Relaxed structures from a DFT study of the ligand transfer O* + SO2Cl2 → O-SO2Cl* + Cl*, which hands Cl to a top Mg atom (originally bonded to 5 O) on bare MgO(100)

They can include metastable forms and reference structures, such as a clean host or a free molecule. Learned potentials proposed many of the starting structures, and made any amorphous part.

A slab (Cl2Mg48O50S), relaxed in r2SCAN+rVV10 with the first 32 atoms held:
101
Lattice="11.8655 0 0 0 11.8655 0 0 0 20" pbc="T T F"
O 1.464 1.476 6
O 4.431 1.476 6
O 7.397 1.476 6
O 10.364 1.476 6
Mg 2.948 2.96 6.04
Mg 5.915 2.96 6.04
Mg 8.881 2.96 6.04
Mg 11.847 2.96 6.04
O 1.464 4.442 6
O 4.431 4.442 6
O 7.397 4.442 6
O 10.364 4.442 6
Mg 2.948 5.926 6.04
Mg 5.915 5.926 6.04
Mg 8.881 5.926 6.04
Mg 11.847 5.926 6.04
O 1.464 7.408 6
O 4.431 7.408 6
O 7.397 7.408 6
O 10.364 7.408 6
Mg 2.948 8.892 6.04
Mg 5.915 8.892 6.04
Mg 8.881 8.892 6.04
Mg 11.847 8.892 6.04
O 1.464 10.375 6
O 4.431 10.375 6
O 7.397 10.375 6
O 10.364 10.375 6
Mg 2.948 11.859 6.04
Mg 5.915 11.859 6.04
Mg 8.881 11.859 6.04
Mg 11.847 11.859 6.04
Mg 7.401 1.481 7.999
Mg 1.481 1.495 8.133
Mg 4.408 1.493 8.145
Mg 10.368 1.478 8.149
O 2.954 2.959 8.108
O 11.833 2.958 8.122
Mg 1.482 4.43 8.138
Mg 4.395 4.445 8.126
Mg 7.393 4.442 8.142
Mg 10.385 4.455 8.118
O 2.944 5.936 8.11
O 5.918 5.926 8.112
O 8.88 5.922 8.119
O 11.847 5.933 8.108
Mg 1.467 7.403 8.115
Mg 4.422 7.402 8.12
Mg 7.394 7.405 8.113
Mg 10.373 7.406 8.118
O 2.946 8.891 8.112
O 5.915 8.899 8.118
O 8.88 8.898 8.12
O 11.848 8.89 8.113
Mg 1.466 10.377 8.122
Mg 4.411 10.363 8.112
Mg 7.398 10.37 8.132
Mg 10.382 10.361 8.114
O 2.955 11.851 8.118
O 11.835 11.853 8.117
O 5.951 0.014 8.151
O 8.851 0.016 8.169
O 5.949 2.929 8.159
O 8.855 2.933 8.173
Mg 2.925 0.011 10.222
O 4.49 1.443 10.194
O 1.446 1.461 10.206
O 10.327 1.46 10.238
Mg 0.025 2.966 10.222
Mg 5.768 3.073 10.237
O 7.386 4.422 10.226
O 1.448 4.461 10.21
O 4.419 4.496 10.191
O 10.398 4.487 10.221
Mg -0.001 5.932 10.204
Mg 2.937 5.919 10.22
Mg 5.901 5.942 10.201
Mg 8.884 5.95 10.203
O 1.465 7.415 10.23
O 4.431 7.416 10.229
O 7.398 7.411 10.231
O 10.362 7.411 10.23
Mg 2.937 8.883 10.204
Mg 5.905 8.865 10.202
Mg 8.886 8.862 10.202
Mg 11.861 8.881 10.204
O 4.408 10.343 10.231
O 10.39 10.336 10.231
O 1.466 10.372 10.231
O 7.392 10.398 10.23
Mg 5.8 11.744 10.206
Mg 0.009 11.858 10.205
Mg 9.014 3.105 10.288
Mg 8.995 11.723 10.256
Mg 2.916 2.971 10.49
O 7.389 1.455 10.756
S 7.718 1.6 12.268
O 8.616 2.723 12.406
O 8.132 0.32 12.765
Cl 3.099 2.921 12.901
Cl 5.874 2.146 12.961
